Relaxed structures from a DFT study of a Si dangling bond (backed by three Si) near the interface of Al2O3 on Si(001)

They can include metastable forms and reference structures, such as a clean host or a free molecule. Learned potentials proposed many of the starting structures, and made any amorphous part.

A reaction's end (Al54H6O93Si104), relaxed in HSE06:
257
Lattice="10.8885 0 0 0 10.8885 0 0.0498 0.3116 31.9149" pbc="T T T"
O 1.414 4.244 0.083
O 4.006 7.107 0.127
Si 0.209 5.306 0.542
Si 5.084 5.94 0.534
Si 5.987 10.441 0.504
Si 8.356 2.598 0.551
Si 10.68 0.474 0.681
Si 2.532 3.198 0.722
Si 3.012 8.264 0.729
Si 7.717 8.782 0.664
Si 6.852 1.353 1.842
Si 1.359 6.972 1.821
Si 9.537 4.183 1.889
Si 6.778 6.992 1.851
Si 9.48 9.723 1.889
Si 1.405 1.567 1.984
Si 4.09 4.355 1.985
Si 4.288 9.694 2.003
Si 2.824 0.171 3.243
Si 5.501 2.855 3.153
Si 8.18 5.61 3.172
Si 0.016 8.335 3.179
Si 10.871 2.878 3.335
Si 2.693 5.674 3.316
Si 8.191 0.158 3.351
Si 5.521 8.289 3.379
Si 6.838 4.232 4.55
Si 4.142 1.557 4.601
Si 1.367 4.266 4.648
Si 9.539 6.978 4.565
Si 1.402 9.69 4.557
Si 9.546 1.52 4.691
Si 4.088 6.976 4.677
Si 6.866 9.662 4.707
Si 5.476 5.579 5.95
Si 0.058 0.145 5.965
Si 5.477 0.178 5.989
Si 2.757 2.894 5.967
Si 8.177 2.911 5.984
Si 10.895 5.635 5.973
Si 8.23 8.304 6.014
Si 2.734 8.355 5.984
Si 1.402 1.518 7.331
Si 4.12 4.245 7.324
Si 9.548 4.265 7.339
Si 6.833 6.939 7.334
Si 1.386 6.984 7.341
Si 4.102 9.703 7.342
Si 9.596 9.687 7.34
Si 6.837 1.538 7.355
Si 2.745 0.16 8.705
Si 8.228 0.165 8.686
Si 0.024 2.881 8.682
Si 5.467 2.903 8.695
Si 2.768 5.611 8.678
Si 8.197 5.608 8.71
Si 0.047 8.344 8.707
Si 5.473 8.324 8.681
Si 4.113 1.528 10.031
Si 1.396 4.248 10.024
Si 9.56 6.998 10.043
Si 6.862 9.682 10.029
Si 9.565 1.524 10.083
Si 6.839 4.245 10.062
Si 4.127 6.958 10.063
Si 1.387 9.693 10.087
Si 5.52 0.194 11.351
Si 2.737 2.864 11.377
Si 8.17 2.875 11.433
Si 0.037 5.631 11.361
Si 5.53 5.629 11.434
Si 2.751 8.311 11.414
Si 8.21 8.338 11.427
Si 0.024 0.156 11.468
Si 4.154 4.193 12.681
Si 9.535 4.308 12.699
Si 4.18 9.705 12.655
Si 1.4 1.532 12.802
Si 6.827 1.495 12.826
Si 1.368 6.953 12.775
Si 6.908 6.979 12.841
Si 9.517 9.697 12.844
Si 10.833 2.95 14.043
Si 2.809 5.535 13.989
Si 2.861 11.01 14.048
Si 5.447 2.876 14.148
Si 5.531 8.438 14.073
Si 8.278 5.591 14.224
Si 10.866 8.294 14.168
Si 8.147 0.159 14.268
Si 4.162 6.979 15.221
Si 1.427 4.205 15.339
Si 1.451 9.685 15.35
Si 4.102 1.494 15.546
Si 9.496 1.668 15.514
Si 6.831 4.201 15.514
Si 9.586 6.965 15.698
Si 6.751 9.696 15.698
Si 0.489 0.638 16.376
Si 2.162 2.317 16.547
Si 5.666 5.888 16.619
Si 2.699 8.134 16.583
Si 0.525 5.813 16.745
Si 7.948 2.74 17.033
Si 7.911 8.104 17.029
Si 5.594 0.45 17.079
O 1.637 6.974 17.099
O 6.808 6.898 17.276
O 6.964 1.396 17.495
H 4.865 5.332 17.726
H 10.513 8.665 17.691
H 0.194 0.373 17.814
O 3.589 8.72 17.781
H 0.244 9.068 17.79
O 2.171 2.387 18.211
O 0.434 5.067 18.202
O 8.389 8.767 18.415
O 8.267 3.365 18.462
O 5.202 0.386 18.717
Al 1.056 3.647 19.241
Al 1.616 0.887 19.279
O 1.524 10.065 19.317
Al 7.014 0.909 19.403
Al 3.713 8.295 19.446
O 8.769 0.619 19.595
O 2.49 4.687 19.607
O 5.413 7.636 19.619
O 0.337 2.07 19.675
O 5.401 4.728 19.818
Al 1.149 6.061 19.756
O 7.908 5.632 19.862
Al 8.616 9.649 19.943
Al 6.248 6.178 20.042
O 2.228 7.497 19.984
Al 7.62 3.794 20.137
O 10.679 7.215 20.108
O 6.563 2.316 20.306
Al 4.44 0.237 20.405
Al 0.85 8.8 20.358
O 6.891 10.205 20.354
O 2.908 1.102 20.486
Al 9.823 1.614 20.616
Al 3.898 4.451 20.582
O 0.266 4.686 20.57
Al 9.107 6.648 20.709
O 4.27 9.432 20.686
O 10.156 9.638 20.793
Al 6.003 8.741 20.974
O 9.054 3.141 21.146
O 8.065 8.126 21.09
O 4.134 3.066 21.642
O 6.105 6.624 21.793
O 5.206 0.758 21.925
O 10.604 0.94 22.029
O 6.925 4.071 22.049
O 3.401 5.519 22.01
Al 2.823 1.921 22.057
Al 5.846 2.519 22.063
Al 10.431 4.455 22.14
O 1.36 9.214 22.114
O 9.078 5.704 22.231
O 1.533 3.125 22.382
Al 10.628 10.047 22.511
O 6.201 9.151 22.739
Al 4.652 6.483 22.757
O 7.356 1.684 22.897
Al 8.194 8.457 22.891
Al 6.656 10.946 22.894
Al 8.321 3.133 22.954
Al 2.171 4.657 22.976
O 0.715 5.617 23.05
Al 7.217 5.587 23.096
O 9.984 8.316 23.179
O 8.338 10.23 23.245
O 2.168 0.894 23.314
O 3.975 7.981 23.257
O 10.067 3.178 23.422
Al 2.417 8.779 23.407
Al 0.428 1.819 23.49
Al 10.898 7.004 23.941
O 5.292 2.749 23.971
O 5.483 5.582 23.988
O 7.646 7.161 23.958
O 10.736 10.836 24.234
O 7.958 4.362 24.299
Al 4.973 9.194 24.274
O 2.984 4.162 24.441
O 5.723 10.843 24.488
O 1.459 7.85 24.571
Al 4.749 4.219 24.708
O 3.19 9.765 24.72
Al 9.124 10.495 24.829
Al 2.138 0.455 25.072
Al 5.077 1.437 25.085
O 1.045 2.069 25.276
O 10.261 6.162 25.353
Al 8.871 5.078 25.585
Al 7.391 7.695 25.646
O 5.702 8.307 25.643
O 3.444 1.582 25.672
O 8.547 9.058 25.689
Al 2.329 3.155 25.842
O 8.535 0.607 26.185
Al 1.998 8.456 26.19
O 7.725 6.114 26.438
O 1.435 10.239 26.434
O 4.502 4.359 26.483
O 5.868 2.021 26.568
O 1.85 4.899 26.604
O 9.866 4.238 26.807
O 3.466 7.45 26.753
Al 0.274 5.762 26.917
Al 3.407 5.718 27.06
Al 7.349 1.38 27.186
O 0.797 7.536 27.176
Al 8.224 9.773 27.347
Al 5.188 8.128 27.416
O 2.762 2.887 27.711
Al 4.735 2.881 27.685
O 7.249 8.303 27.662
Al 0.411 10.877 27.745
O 9.933 9.743 27.937
Al 9.667 2.998 27.994
O 7.959 2.662 28.175
Al 7.617 6.605 28.162
O 7.053 10.898 28.223
O 10.616 1.541 28.327
O 5.657 6.559 28.258
O 4.691 9.438 28.384
O 9.432 6.911 28.533
Al 10.636 8.156 28.469
O 0.503 5.251 28.679
O 4.437 1.37 28.79
Al 1.904 4.218 28.787
O 3.325 5.288 28.832
Al 2.709 1.565 28.948
O 1.797 10.97 28.937
O 5.61 3.796 28.958
Al 5.456 10.764 29.13
O 7.963 5.244 29.286
Al 5.005 5.418 29.414
Al 7.293 3.656 29.532
Al 9.812 5.432 29.619
O 9.896 3.531 29.679
O 1.646 2.736 29.853
O 0.549 8.631 29.865
Al 10.863 2.107 30.168
Al 1.393 9.974 30.379
O 5.702 10.921 30.849
O 0.4 0.474 31.037
O 5.507 5.59 31.034
O 7.531 3.189 31.159
O 10.285 6.024 31.174
H 8.19 8.713 31.199
O 2.588 9.624 31.52
H 3.372 2.87 31.55
O 9.777 2.015 31.889

A reaction's end (Al54H6O93Si104), relaxed in HSE06:
257
Lattice="10.8885 0 0 0 10.8885 0 0.0498 0.3116 31.9149" pbc="T T T"
O 1.414 4.244 0.083
O 4.006 7.106 0.127
Si 0.209 5.306 0.541
Si 5.084 5.94 0.534
Si 5.987 10.441 0.504
Si 8.356 2.597 0.551
Si 10.68 0.474 0.68
Si 2.532 3.198 0.722
Si 3.013 8.264 0.729
Si 7.717 8.782 0.663
Si 6.852 1.353 1.842
Si 1.359 6.971 1.821
Si 9.537 4.183 1.888
Si 6.778 6.991 1.851
Si 9.48 9.723 1.889
Si 1.405 1.566 1.984
Si 4.09 4.355 1.984
Si 4.289 9.693 2.003
Si 2.824 0.171 3.243
Si 5.501 2.854 3.153
Si 8.18 5.61 3.172
Si 0.016 8.335 3.179
Si 10.871 2.877 3.335
Si 2.693 5.674 3.316
Si 8.191 0.158 3.351
Si 5.521 8.288 3.379
Si 6.838 4.232 4.549
Si 4.142 1.556 4.601
Si 1.367 4.265 4.648
Si 9.54 6.977 4.565
Si 1.402 9.689 4.557
Si 9.546 1.52 4.691
Si 4.088 6.976 4.677
Si 6.866 9.662 4.707
Si 5.476 5.578 5.95
Si 0.058 0.144 5.965
Si 5.477 0.178 5.989
Si 2.757 2.894 5.967
Si 8.177 2.91 5.984
Si 10.895 5.634 5.973
Si 8.23 8.303 6.014
Si 2.734 8.354 5.984
Si 1.402 1.517 7.33
Si 4.12 4.244 7.324
Si 9.548 4.264 7.339
Si 6.833 6.938 7.334
Si 1.386 6.983 7.341
Si 4.102 9.702 7.341
Si 9.596 9.686 7.339
Si 6.837 1.537 7.355
Si 2.745 0.159 8.705
Si 8.228 0.165 8.685
Si 0.024 2.881 8.681
Si 5.467 2.902 8.695
Si 2.768 5.61 8.678
Si 8.197 5.607 8.71
Si 0.046 8.343 8.707
Si 5.473 8.323 8.681
Si 4.113 1.527 10.031
Si 1.396 4.247 10.024
Si 9.56 6.997 10.043
Si 6.863 9.681 10.029
Si 9.565 1.523 10.083
Si 6.839 4.244 10.063
Si 4.127 6.958 10.063
Si 1.387 9.693 10.087
Si 5.52 0.193 11.35
Si 2.737 2.863 11.378
Si 8.17 2.874 11.433
Si 0.037 5.63 11.361
Si 5.53 5.628 11.434
Si 2.751 8.311 11.414
Si 8.21 8.337 11.427
Si 0.024 0.155 11.468
Si 4.154 4.192 12.682
Si 9.535 4.307 12.699
Si 4.18 9.704 12.655
Si 1.401 1.532 12.802
Si 6.827 1.494 12.826
Si 1.367 6.952 12.775
Si 6.908 6.978 12.841
Si 9.517 9.696 12.844
Si 10.833 2.949 14.043
Si 2.809 5.535 13.989
Si 2.861 11.009 14.048
Si 5.447 2.875 14.149
Si 5.53 8.438 14.073
Si 8.277 5.59 14.224
Si 10.866 8.293 14.168
Si 8.147 0.158 14.268
Si 4.162 6.978 15.222
Si 1.427 4.205 15.339
Si 1.451 9.684 15.349
Si 4.103 1.494 15.546
Si 9.497 1.667 15.515
Si 6.831 4.2 15.514
Si 9.585 6.964 15.698
Si 6.751 9.695 15.698
Si 0.49 0.637 16.376
Si 2.163 2.317 16.547
Si 5.667 5.888 16.619
Si 2.697 8.133 16.584
Si 0.524 5.812 16.746
Si 7.949 2.74 17.034
Si 7.911 8.104 17.03
Si 5.595 0.449 17.08
O 1.636 6.974 17.099
O 6.809 6.897 17.276
O 6.965 1.395 17.496
H 4.865 5.331 17.726
H 10.521 8.661 17.69
H 0.199 0.373 17.815
O 3.588 8.72 17.781
H 0.241 9.077 17.799
O 2.172 2.387 18.211
O 0.434 5.066 18.203
O 8.386 8.767 18.417
O 8.266 3.365 18.463
O 5.202 0.385 18.718
Al 1.057 3.647 19.242
Al 1.617 0.888 19.28
O 1.525 10.066 19.32
Al 7.014 0.909 19.404
Al 3.714 8.295 19.446
O 8.769 0.619 19.596
O 2.49 4.688 19.607
O 5.413 7.637 19.619
O 0.337 2.071 19.675
O 5.402 4.728 19.818
Al 1.149 6.062 19.756
O 7.909 5.632 19.862
Al 8.615 9.649 19.945
Al 6.248 6.179 20.042
O 2.228 7.497 19.985
Al 7.62 3.794 20.137
O 10.68 7.216 20.108
O 6.563 2.316 20.306
Al 4.44 0.237 20.405
Al 0.85 8.8 20.359
O 6.891 10.206 20.358
O 2.909 1.104 20.486
Al 9.823 1.614 20.616
Al 3.898 4.451 20.582
O 0.268 4.687 20.571
Al 9.107 6.649 20.709
O 4.27 9.432 20.687
O 10.157 9.639 20.794
Al 6.003 8.74 20.975
O 9.054 3.141 21.146
O 8.065 8.126 21.091
O 4.134 3.067 21.643
O 6.105 6.625 21.793
O 5.205 0.758 21.926
O 10.605 0.94 22.03
O 6.925 4.071 22.049
O 3.401 5.519 22.01
Al 2.825 1.921 22.058
Al 5.847 2.519 22.064
Al 10.432 4.455 22.141
O 1.361 9.214 22.115
O 9.078 5.704 22.231
O 1.534 3.125 22.383
Al 10.629 10.047 22.511
O 6.201 9.151 22.74
Al 4.652 6.483 22.757
O 7.357 1.684 22.896
Al 8.195 8.458 22.892
Al 6.656 10.946 22.893
Al 8.322 3.133 22.954
Al 2.172 4.657 22.976
O 0.716 5.617 23.051
Al 7.218 5.587 23.096
O 9.985 8.316 23.179
O 8.339 10.23 23.245
O 2.169 0.893 23.314
O 3.975 7.981 23.258
O 10.068 3.179 23.421
Al 2.418 8.78 23.407
Al 0.429 1.819 23.49
Al 10.899 7.004 23.942
O 5.293 2.75 23.972
O 5.484 5.583 23.988
O 7.647 7.161 23.958
O 10.736 10.836 24.234
O 7.959 4.362 24.299
Al 4.973 9.194 24.274
O 2.985 4.163 24.441
O 5.724 10.843 24.489
O 1.46 7.85 24.571
Al 4.75 4.22 24.708
O 3.191 9.765 24.72
Al 9.124 10.495 24.829
Al 2.139 0.455 25.072
Al 5.078 1.438 25.085
O 1.045 2.069 25.276
O 10.261 6.162 25.353
Al 8.871 5.078 25.585
Al 7.392 7.695 25.646
O 5.703 8.307 25.643
O 3.445 1.582 25.671
O 8.547 9.058 25.688
Al 2.329 3.155 25.842
O 8.535 0.608 26.185
Al 1.999 8.456 26.191
O 7.726 6.114 26.438
O 1.436 10.24 26.434
O 4.503 4.359 26.483
O 5.869 2.022 26.568
O 1.85 4.899 26.604
O 9.866 4.238 26.807
O 3.467 7.45 26.753
Al 0.274 5.762 26.917
Al 3.407 5.718 27.06
Al 7.349 1.38 27.186
O 0.798 7.536 27.176
Al 8.224 9.773 27.347
Al 5.188 8.128 27.416
O 2.763 2.887 27.711
Al 4.735 2.881 27.685
O 7.249 8.303 27.662
Al 0.411 10.877 27.745
O 9.934 9.743 27.937
Al 9.668 2.998 27.994
O 7.959 2.662 28.174
Al 7.618 6.605 28.162
O 7.053 10.898 28.223
O 10.616 1.541 28.327
O 5.657 6.559 28.258
O 4.692 9.438 28.384
O 9.433 6.91 28.532
Al 10.636 8.156 28.469
O 0.503 5.251 28.679
O 4.437 1.37 28.79
Al 1.905 4.217 28.787
O 3.326 5.288 28.832
Al 2.709 1.565 28.947
O 1.798 10.97 28.937
O 5.611 3.796 28.958
Al 5.456 10.764 29.13
O 7.963 5.244 29.286
Al 5.005 5.417 29.414
Al 7.294 3.656 29.532
Al 9.813 5.431 29.619
O 9.897 3.531 29.679
O 1.647 2.736 29.852
O 0.549 8.631 29.865
Al 10.863 2.107 30.167
Al 1.394 9.974 30.379
O 5.702 10.92 30.849
O 0.4 0.474 31.037
O 5.508 5.589 31.034
O 7.531 3.189 31.158
O 10.285 6.024 31.174
H 8.19 8.713 31.198
H 3.372 2.87 31.55
O 2.588 9.623 31.519
O 9.777 2.015 31.888
